Relaxed structures from a DFT study of interstitial Cu at the 30° Shockley partial in Ge (Fd-3m)

They can include metastable forms and reference structures, such as a clean host or a free molecule. Learned potentials proposed many of the starting structures, and made any amorphous part.

The defect in the dipole's cell (CuGe576, charge +1), relaxed in r2SCAN:
577
Lattice="21.4749 -19.7064 0.976 20.3655 19.7064 -0.8394 0 0 16.0607" pbc="T T T"
Ge 12.517 9.418 -0.337
Ge 28.771 10.255 -0.281
Ge 17.226 6.144 -0.163
Ge 26.493 6.963 -0.191
Ge 26.473 9.413 -0.199
Ge 14.857 10.231 -0.215
Ge 14.889 12.701 -0.189
Ge 21.94 2.861 -0.054
Ge 17.278 3.686 -0.094
Ge 24.241 3.688 -0.083
Ge 24.187 6.141 -0.137
Ge 19.547 6.958 -0.134
Ge 19.528 9.416 -0.148
Ge 21.847 10.233 -0.145
Ge 21.856 12.692 -0.114
Ge 17.227 13.513 -0.123
Ge 24.17 13.513 -0.142
Ge 24.207 15.97 -0.075
Ge 17.287 15.974 -0.043
Ge 19.626 16.809 -0.021
Ge 19.743 -0.417 0.086
Ge 15.198 0.404 0.072
Ge 22.041 0.406 0.062
Ge 26.87 -2.857 0.245
Ge 12.934 -0.43 0.152
Ge 12.969 -2.9 0.286
Ge 29.321 -6.952 0.422
Ge 31.62 -3.65 0.418
Ge 10.748 -6.302 0.459
Ge 31.677 -6.146 0.539
Ge 10.74 -3.895 0.458
Ge 8.411 -7.021 0.584
Ge 6.143 -2.895 0.702
Ge 34.147 -2.887 0.872
Ge 6.204 -0.41 0.878
Ge 3.948 0.428 0.977
Ge 41.296 -0.425 1.112
Ge 39.012 0.421 1.173
Ge 4.234 2.886 1.203
Ge 6.603 3.686 1.282
Cu 32.238 -1.442 1.386
Ge 34.401 -0.358 1.352
Ge 6.648 6.154 1.368
Ge 34.579 3.775 1.489
Ge 34.59 6.215 1.538
Ge 8.997 6.937 1.58
Ge 11.349 10.257 1.643
Ge 32.262 3.049 1.698
Ge 13.713 6.135 1.747
Ge 29.957 7.013 1.671
Ge 29.944 9.452 1.695
Ge 9.599 -0.654 1.793
Ge 11.434 2.809 1.753
Ge 13.754 3.669 1.831
Ge 27.666 6.159 1.805
Ge 16.042 6.956 1.828
Ge 16.033 9.42 1.808
Ge 25.315 10.227 1.819
Ge 25.315 12.677 1.845
Ge 18.457 2.862 1.937
Ge 25.413 2.869 1.926
Ge 20.769 3.681 1.942
Ge 27.706 3.704 1.859
Ge 20.713 6.137 1.883
Ge 23.025 6.956 1.872
Ge 23.004 9.41 1.859
Ge 18.361 10.235 1.856
Ge 18.38 12.696 1.889
Ge 20.705 13.517 1.904
Ge 30.039 -0.36 2.025
Ge 25.547 0.414 2.017
Ge 20.756 15.975 1.979
Ge 23.078 16.807 1.957
Ge 16.285 -0.42 2.133
Ge 23.248 -0.417 2.06
Ge 11.748 0.382 2.133
Ge 18.584 0.408 2.09
Ge 18.767 -16.812 2.193
Ge 21.091 -15.984 2.172
Ge 21.139 -13.525 2.247
Ge 21.063 -3.69 2.208
Ge 16.419 -2.875 2.224
Ge 23.375 -2.871 2.212
Ge 16.532 -12.682 2.305
Ge 23.466 -12.708 2.263
Ge 16.527 -10.233 2.332
Ge 23.479 -10.247 2.295
Ge 18.838 -9.417 2.292
Ge 25.809 -9.435 2.343
Ge 18.811 -6.963 2.278
Ge 25.792 -6.971 2.322
Ge 14.172 -6.164 2.346
Ge 21.124 -6.146 2.267
Ge 14.127 -3.71 2.291
Ge 28.03 -3.687 2.304
Ge 28.124 -6.153 2.405
Ge 9.582 -3.01 2.432
Ge 30.366 -2.871 2.422
Ge 32.234 0.732 2.446
Ge 30.492 -10.283 2.511
Ge 11.897 -9.458 2.456
Ge 11.882 -7.02 2.479
Ge 32.858 -6.963 2.594
Ge 7.256 -6.217 2.611
Ge 7.277 -3.779 2.655
Ge 35.207 -6.179 2.792
Ge 7.579 0.374 2.802
Ge 35.269 -3.715 2.906
Ge 37.628 -2.897 2.956
Ge 2.833 -0.427 2.978
Ge 0.55 0.417 3.04
Ge 37.904 -0.437 3.179
Ge 35.656 0.425 3.333
Ge 7.801 2.823 3.271
Ge 35.702 2.909 3.458
Ge 10.176 6.079 3.624
Ge 33.433 7.016 3.567
Ge 10.172 3.582 3.686
Ge 31.1 3.892 3.695
Ge 31.095 6.3 3.691
Ge 12.512 6.933 3.727
Ge 12.519 9.417 3.684
Ge 28.789 10.238 3.733
Ge 26.504 6.97 3.822
Ge 26.479 9.42 3.815
Ge 14.856 10.232 3.806
Ge 14.884 12.702 3.841
Ge 14.949 2.853 3.884
Ge 28.869 2.898 3.864
Ge 17.271 3.678 3.923
Ge 24.25 3.685 3.932
Ge 17.219 6.138 3.854
Ge 24.199 6.141 3.876
Ge 19.541 6.955 3.882
Ge 19.527 9.414 3.866
Ge 21.847 10.234 3.869
Ge 21.863 12.693 3.899
Ge 17.221 13.515 3.902
Ge 24.181 13.514 3.87
Ge 24.228 15.973 3.934
Ge 28.897 0.427 4.044
Ge 21.948 2.863 3.959
Ge 17.28 15.976 3.99
Ge 19.615 16.807 4.005
Ge 19.791 -0.414 4.087
Ge 26.63 -0.413 4.081
Ge 15.073 0.401 4.121
Ge 22.089 0.409 4.064
Ge 22.221 -16.817 4.172
Ge 17.644 -15.973 4.228
Ge 24.561 -15.987 4.195
Ge 17.591 -3.695 4.231
Ge 24.55 -3.698 4.245
Ge 19.893 -2.869 4.204
Ge 12.766 -0.456 4.231
Ge 17.675 -13.517 4.294
Ge 24.619 -13.526 4.275
Ge 19.991 -12.699 4.265
Ge 26.959 -12.717 4.341
Ge 19.993 -10.241 4.296
Ge 15.369 -9.419 4.349
Ge 22.313 -9.426 4.3
Ge 15.345 -6.97 4.341
Ge 22.289 -6.968 4.285
Ge 24.611 -6.156 4.314
Ge 17.65 -6.148 4.287
Ge 12.97 -2.903 4.308
Ge 26.863 -2.861 4.292
Ge 13.07 -10.26 4.431
Ge 26.983 -10.247 4.366
Ge 29.33 -6.954 4.442
Ge 29.324 -9.438 4.489
Ge 10.7 -6.172 4.484
Ge 10.683 -3.71 4.49
Ge 31.686 -3.622 4.49
Ge 8.408 -7.021 4.6
Ge 31.671 -6.112 4.55
Ge 6.186 -2.925 4.707
Ge 6.401 -0.459 4.823
Ge 34.072 -2.861 4.885
Ge 4.1 0.408 4.941
Ge 32.305 0.647 4.993
Ge 41.235 -0.427 5.174
Ge 4.256 2.877 5.206
Ge 34.441 -0.43 5.277
Ge 38.951 0.418 5.251
Ge 6.617 3.678 5.277
Ge 6.657 6.148 5.373
Ge 34.589 3.79 5.487
Ge 32.292 3.011 5.612
Ge 34.594 6.225 5.552
Ge 9.002 6.936 5.59
Ge 29.952 7.02 5.74
Ge 29.943 9.457 5.737
Ge 11.347 10.263 5.66
Ge 11.403 2.792 5.783
Ge 13.702 6.121 5.768
Ge 27.66 6.161 5.826
Ge 16.035 6.946 5.846
Ge 16.031 9.411 5.823
Ge 25.313 10.224 5.834
Ge 18.462 2.863 5.949
Ge 25.408 2.87 5.95
Ge 13.737 3.65 5.852
Ge 27.7 3.707 5.87
Ge 20.715 6.138 5.895
Ge 23.027 6.955 5.882
Ge 23.003 9.408 5.872
Ge 18.361 10.229 5.871
Ge 18.386 12.69 5.901
Ge 25.31 12.673 5.866
Ge 20.711 13.515 5.916
Ge 30.261 -0.377 5.956
Ge 20.772 3.682 5.954
Ge 20.768 15.973 5.988
Ge 23.092 16.808 5.964
Ge 16.323 -0.421 6.098
Ge 23.217 -0.418 6.108
Ge 18.612 0.409 6.072
Ge 25.506 0.415 6.085
Ge 18.758 -16.814 6.22
Ge 21.084 -15.982 6.196
Ge 21.059 -3.691 6.226
Ge 16.424 -2.876 6.23
Ge 23.369 -2.872 6.231
Ge 21.135 -13.524 6.267
Ge 16.535 -12.678 6.316
Ge 23.461 -12.702 6.282
Ge 16.527 -10.23 6.347
Ge 23.48 -10.241 6.312
Ge 18.839 -9.416 6.309
Ge 18.809 -6.963 6.299
Ge 25.801 -6.962 6.337
Ge 21.121 -6.147 6.286
Ge 14.133 -3.713 6.312
Ge 28.096 -3.668 6.33
Ge 11.573 0.356 6.255
Ge 11.897 -9.462 6.443
Ge 25.811 -9.428 6.361
Ge 11.886 -7.026 6.442
Ge 14.178 -6.167 6.354
Ge 28.134 -6.138 6.416
Ge 30.431 -2.814 6.408
Ge 30.493 -10.284 6.526
Ge 32.842 -6.958 6.601
Ge 7.249 -6.223 6.632
Ge 9.549 -2.999 6.582
Ge 7.255 -3.787 6.703
Ge 35.186 -6.165 6.812
Ge 35.23 -3.695 6.909
Ge 2.903 -0.425 6.935
Ge 7.392 0.413 6.926
Ge 37.59 -2.887 6.976
Ge 0.618 0.418 7.01
Ge 37.749 -0.418 7.241
Ge 9.529 -0.648 7.257
Ge 7.765 2.845 7.305
Ge 35.449 0.452 7.369
Ge 35.66 2.919 7.477
Ge 10.167 6.083 7.644
Ge 33.433 7.019 7.583
Ge 10.154 3.589 7.707
Ge 31.15 3.711 7.699
Ge 31.139 6.172 7.7
Ge 12.506 6.935 7.743
Ge 12.517 9.418 7.695
Ge 28.771 10.255 7.749
Ge 26.492 6.963 7.839
Ge 26.473 9.413 7.831
Ge 14.856 10.231 7.816
Ge 14.885 12.701 7.842
Ge 14.964 2.852 7.896
Ge 28.864 2.898 7.874
Ge 17.278 3.685 7.936
Ge 24.241 3.688 7.949
Ge 17.226 6.142 7.868
Ge 24.187 6.141 7.893
Ge 19.547 6.957 7.896
Ge 19.529 9.415 7.882
Ge 21.848 10.233 7.885
Ge 21.857 12.691 7.916
Ge 17.224 13.514 7.907
Ge 24.171 13.513 7.888
Ge 29.057 0.451 7.964
Ge 21.939 2.861 7.976
Ge 17.285 15.975 7.987
Ge 24.209 15.969 7.955
Ge 19.625 16.808 8.009
Ge 19.741 -0.416 8.116
Ge 26.754 -0.412 8.061
Ge 15.198 0.404 8.102
Ge 22.039 0.406 8.092
Ge 22.238 -16.816 8.18
Ge 17.619 -15.979 8.248
Ge 24.576 -15.989 8.199
Ge 17.582 -3.692 8.249
Ge 19.884 -2.871 8.22
Ge 12.934 -0.43 8.182
Ge 17.663 -13.521 8.312
Ge 24.627 -13.528 8.282
Ge 19.982 -12.702 8.283
Ge 19.994 -10.243 8.312
Ge 22.314 -9.425 8.316
Ge 22.295 -6.966 8.299
Ge 17.638 -6.148 8.304
Ge 24.617 -6.15 8.327
Ge 24.56 -3.69 8.256
Ge 12.969 -2.9 8.316
Ge 26.882 -2.864 8.295
Ge 26.967 -12.724 8.351
Ge 26.986 -10.252 8.379
Ge 13.051 -10.241 8.449
Ge 15.362 -9.426 8.366
Ge 15.333 -6.975 8.359
Ge 29.323 -9.436 8.502
Ge 29.327 -6.952 8.456
Ge 10.748 -6.302 8.489
Ge 10.74 -3.895 8.489
Ge 31.67 -3.601 8.5
Ge 8.411 -7.021 8.614
Ge 31.662 -6.097 8.561
Ge 6.144 -2.895 8.732
Ge 34.039 -2.834 8.908
Ge 6.205 -0.41 8.908
Ge 3.95 0.428 9.007
Ge 41.298 -0.426 9.141
Ge 39.015 0.419 9.204
Ge 4.235 2.886 9.233
Ge 6.603 3.687 9.312
Ge 34.261 -0.386 9.381
Ge 6.648 6.154 9.399
Ge 34.563 3.773 9.527
Ge 34.586 6.212 9.57
Ge 8.997 6.938 9.61
Ge 32.259 3.004 9.749
Ge 29.955 7.017 9.703
Ge 29.943 9.454 9.725
Ge 11.347 10.264 9.672
Ge 9.6 -0.654 9.823
Ge 11.434 2.809 9.783
Ge 13.713 6.134 9.777
Ge 27.665 6.159 9.835
Ge 16.033 9.419 9.837
Ge 25.315 10.228 9.849
Ge 13.754 3.669 9.862
Ge 27.705 3.705 9.89
Ge 20.713 6.137 9.913
Ge 16.042 6.956 9.859
Ge 23.025 6.956 9.902
Ge 23.004 9.41 9.889
Ge 18.362 10.234 9.886
Ge 18.381 12.696 9.917
Ge 25.316 12.677 9.875
Ge 20.706 13.516 9.933
Ge 25.543 0.413 10.047
Ge 18.457 2.862 9.968
Ge 25.413 2.868 9.956
Ge 20.768 3.681 9.972
Ge 20.758 15.975 10.007
Ge 23.08 16.806 9.987
Ge 23.245 -0.417 10.089
Ge 30.088 -0.393 10.052
Ge 18.583 0.408 10.121
Ge 18.768 -16.815 10.224
Ge 21.091 -15.985 10.202
Ge 21.061 -3.691 10.237
Ge 23.372 -2.871 10.239
Ge 16.284 -0.42 10.163
Ge 11.748 0.382 10.163
Ge 21.139 -13.526 10.278
Ge 16.528 -12.684 10.337
Ge 23.466 -12.708 10.294
Ge 23.479 -10.247 10.326
Ge 18.837 -9.418 10.322
Ge 18.811 -6.964 10.309
Ge 21.123 -6.146 10.297
Ge 14.127 -3.71 10.321
Ge 28.078 -3.684 10.344
Ge 16.419 -2.875 10.254
Ge 16.525 -10.234 10.362
Ge 25.809 -9.434 10.373
Ge 25.794 -6.971 10.352
Ge 14.172 -6.164 10.376
Ge 28.123 -6.149 10.432
Ge 30.397 -2.821 10.422
Ge 32.237 0.645 10.383
Ge 30.493 -10.282 10.54
Ge 11.896 -9.456 10.487
Ge 11.881 -7.019 10.51
Ge 9.582 -3.01 10.463
Ge 32.845 -6.956 10.603
Ge 7.256 -6.217 10.642
Ge 7.278 -3.779 10.686
Ge 35.194 -6.169 10.813
Ge 7.579 0.374 10.832
Ge 35.244 -3.702 10.892
Ge 37.612 -2.896 10.977
Ge 2.836 -0.427 11.007
Ge 0.553 0.417 11.067
Ge 37.897 -0.438 11.202
Ge 35.642 0.404 11.298
Ge 7.801 2.822 11.302
Ge 35.701 2.889 11.477
Ge 33.429 7.016 11.596
Ge 10.172 3.582 11.716
Ge 31.096 3.89 11.719
Ge 10.176 6.079 11.654
Ge 31.092 6.297 11.721
Ge 12.518 9.418 11.708
Ge 12.512 6.934 11.756
Ge 26.478 9.421 11.845
Ge 14.855 10.234 11.832
Ge 28.788 10.239 11.764
Ge 14.949 2.853 11.914
Ge 28.867 2.895 11.893
Ge 17.219 6.138 11.884
Ge 24.198 6.141 11.906
Ge 19.541 6.955 11.912
Ge 26.503 6.971 11.851
Ge 19.527 9.414 11.896
Ge 21.847 10.234 11.9
Ge 14.882 12.706 11.856
Ge 21.863 12.693 11.929
Ge 17.22 13.515 11.928
Ge 24.181 13.514 11.9
Ge 28.896 0.424 12.026
Ge 21.947 2.863 11.989
Ge 17.271 3.678 11.954
Ge 24.248 3.686 11.96
Ge 17.277 15.976 12.006
Ge 24.228 15.973 11.965
Ge 19.613 16.808 12.03
Ge 19.79 -0.414 12.117
Ge 26.632 -0.413 12.106
Ge 22.087 0.409 12.094
Ge 22.223 -16.817 12.201
Ge 24.562 -15.987 12.225
Ge 19.892 -2.869 12.233
Ge 15.073 0.401 12.152
Ge 17.638 -15.977 12.255
Ge 17.673 -13.52 12.323
Ge 24.62 -13.526 12.305
Ge 19.989 -12.701 12.295
Ge 19.993 -10.242 12.326
Ge 22.312 -9.427 12.329
Ge 22.289 -6.969 12.315
Ge 24.61 -6.156 12.342
Ge 17.65 -6.148 12.317
Ge 17.591 -3.695 12.262
Ge 24.548 -3.698 12.27
Ge 12.971 -2.903 12.339
Ge 26.859 -2.862 12.302
Ge 12.766 -0.455 12.262
Ge 26.96 -12.717 12.371
Ge 26.984 -10.247 12.395
Ge 15.368 -9.419 12.379
Ge 15.344 -6.97 12.371
Ge 13.068 -10.26 12.461
Ge 29.324 -9.437 12.518
Ge 29.33 -6.954 12.466
Ge 10.7 -6.172 12.515
Ge 10.683 -3.709 12.522
Ge 31.678 -3.607 12.492
Ge 8.407 -7.02 12.631
Ge 31.669 -6.1 12.565
Ge 6.186 -2.926 12.738
Ge 34.064 -2.851 12.885
Ge 6.401 -0.459 12.854
Ge 32.307 0.642 12.95
Ge 4.1 0.407 12.971
Ge 41.237 -0.427 13.199
Ge 4.256 2.876 13.237
Ge 34.441 -0.423 13.27
Ge 38.955 0.417 13.268
Ge 6.617 3.677 13.307
Ge 6.657 6.148 13.403
Ge 34.586 3.785 13.502
Ge 32.293 2.994 13.621
Ge 34.593 6.22 13.576
Ge 9.003 6.935 13.62
Ge 11.347 10.262 13.687
Ge 11.403 2.792 13.813
Ge 13.702 6.122 13.797
Ge 29.951 7.021 13.766
Ge 29.943 9.458 13.768
Ge 13.737 3.651 13.883
Ge 27.697 3.711 13.892
Ge 20.715 6.138 13.926
Ge 27.659 6.163 13.856
Ge 16.034 6.948 13.875
Ge 23.027 6.955 13.913
Ge 16.03 9.414 13.851
Ge 23.003 9.408 13.903
Ge 18.361 10.229 13.9
Ge 25.313 10.224 13.865
Ge 18.385 12.691 13.929
Ge 25.309 12.673 13.897
Ge 20.71 13.515 13.945
Ge 30.262 -0.364 13.95
Ge 18.462 2.863 13.98
Ge 25.407 2.871 13.978
Ge 20.772 3.682 13.985
Ge 20.765 15.974 14.016
Ge 23.09 16.808 13.994
Ge 16.323 -0.421 14.129
Ge 23.217 -0.418 14.137
Ge 18.612 0.409 14.103
Ge 25.504 0.416 14.106
Ge 18.76 -16.815 14.245
Ge 21.084 -15.983 14.224
Ge 21.135 -13.524 14.296
Ge 16.534 -12.68 14.344
Ge 23.461 -12.702 14.312
Ge 23.479 -10.241 14.341
Ge 18.838 -9.417 14.339
Ge 18.809 -6.963 14.329
Ge 21.121 -6.147 14.315
Ge 14.134 -3.713 14.342
Ge 21.058 -3.691 14.255
Ge 28.077 -3.669 14.342
Ge 16.424 -2.876 14.261
Ge 23.367 -2.872 14.256
Ge 11.573 0.356 14.286
Ge 16.527 -10.231 14.376
Ge 25.811 -9.429 14.39
Ge 25.8 -6.964 14.366
Ge 14.178 -6.167 14.384
Ge 28.133 -6.139 14.439
Ge 30.403 -2.806 14.398
Ge 11.897 -9.462 14.473
Ge 11.886 -7.026 14.473
Ge 30.493 -10.285 14.553
Ge 32.845 -6.957 14.611
Ge 9.549 -2.999 14.612
Ge 7.248 -6.223 14.663
Ge 7.255 -3.787 14.734
Ge 35.191 -6.174 14.835
Ge 35.245 -3.704 14.878
Ge 37.602 -2.887 15.001
Ge 2.901 -0.424 14.966
Ge 0.616 0.418 15.039
Ge 7.392 0.412 14.957
Ge 9.529 -0.647 15.287
Ge 37.765 -0.418 15.261
Ge 35.471 0.459 15.341
Ge 7.764 2.845 15.336
Ge 35.665 2.926 15.493
Ge 33.435 7.015 15.609
Ge 10.154 3.589 15.738
Ge 31.145 3.709 15.699
Ge 10.167 6.083 15.674
Ge 31.14 6.172 15.725
Ge 12.506 6.935 15.773
Ge 14.964 2.853 15.926
Ge 28.858 2.905 15.898
Ge 29.055 0.459 15.96
Ge 26.751 -0.405 16.085
Ge 22.237 -16.816 16.21
Ge 24.575 -15.989 16.23
Ge 17.624 -15.978 16.273
Ge 17.665 -13.519 16.34
Ge 24.626 -13.528 16.312
Ge 19.984 -12.701 16.312
Ge 19.994 -10.242 16.342
Ge 22.314 -9.425 16.346
Ge 22.294 -6.966 16.329
Ge 17.639 -6.148 16.335
Ge 17.583 -3.692 16.279
Ge 24.552 -3.691 16.284
Ge 19.885 -2.871 16.251
Ge 26.967 -12.725 16.381
Ge 26.985 -10.252 16.409
Ge 15.362 -9.426 16.396
Ge 15.333 -6.976 16.39
Ge 24.618 -6.15 16.356
Ge 13.052 -10.244 16.478
Ge 29.325 -9.439 16.532
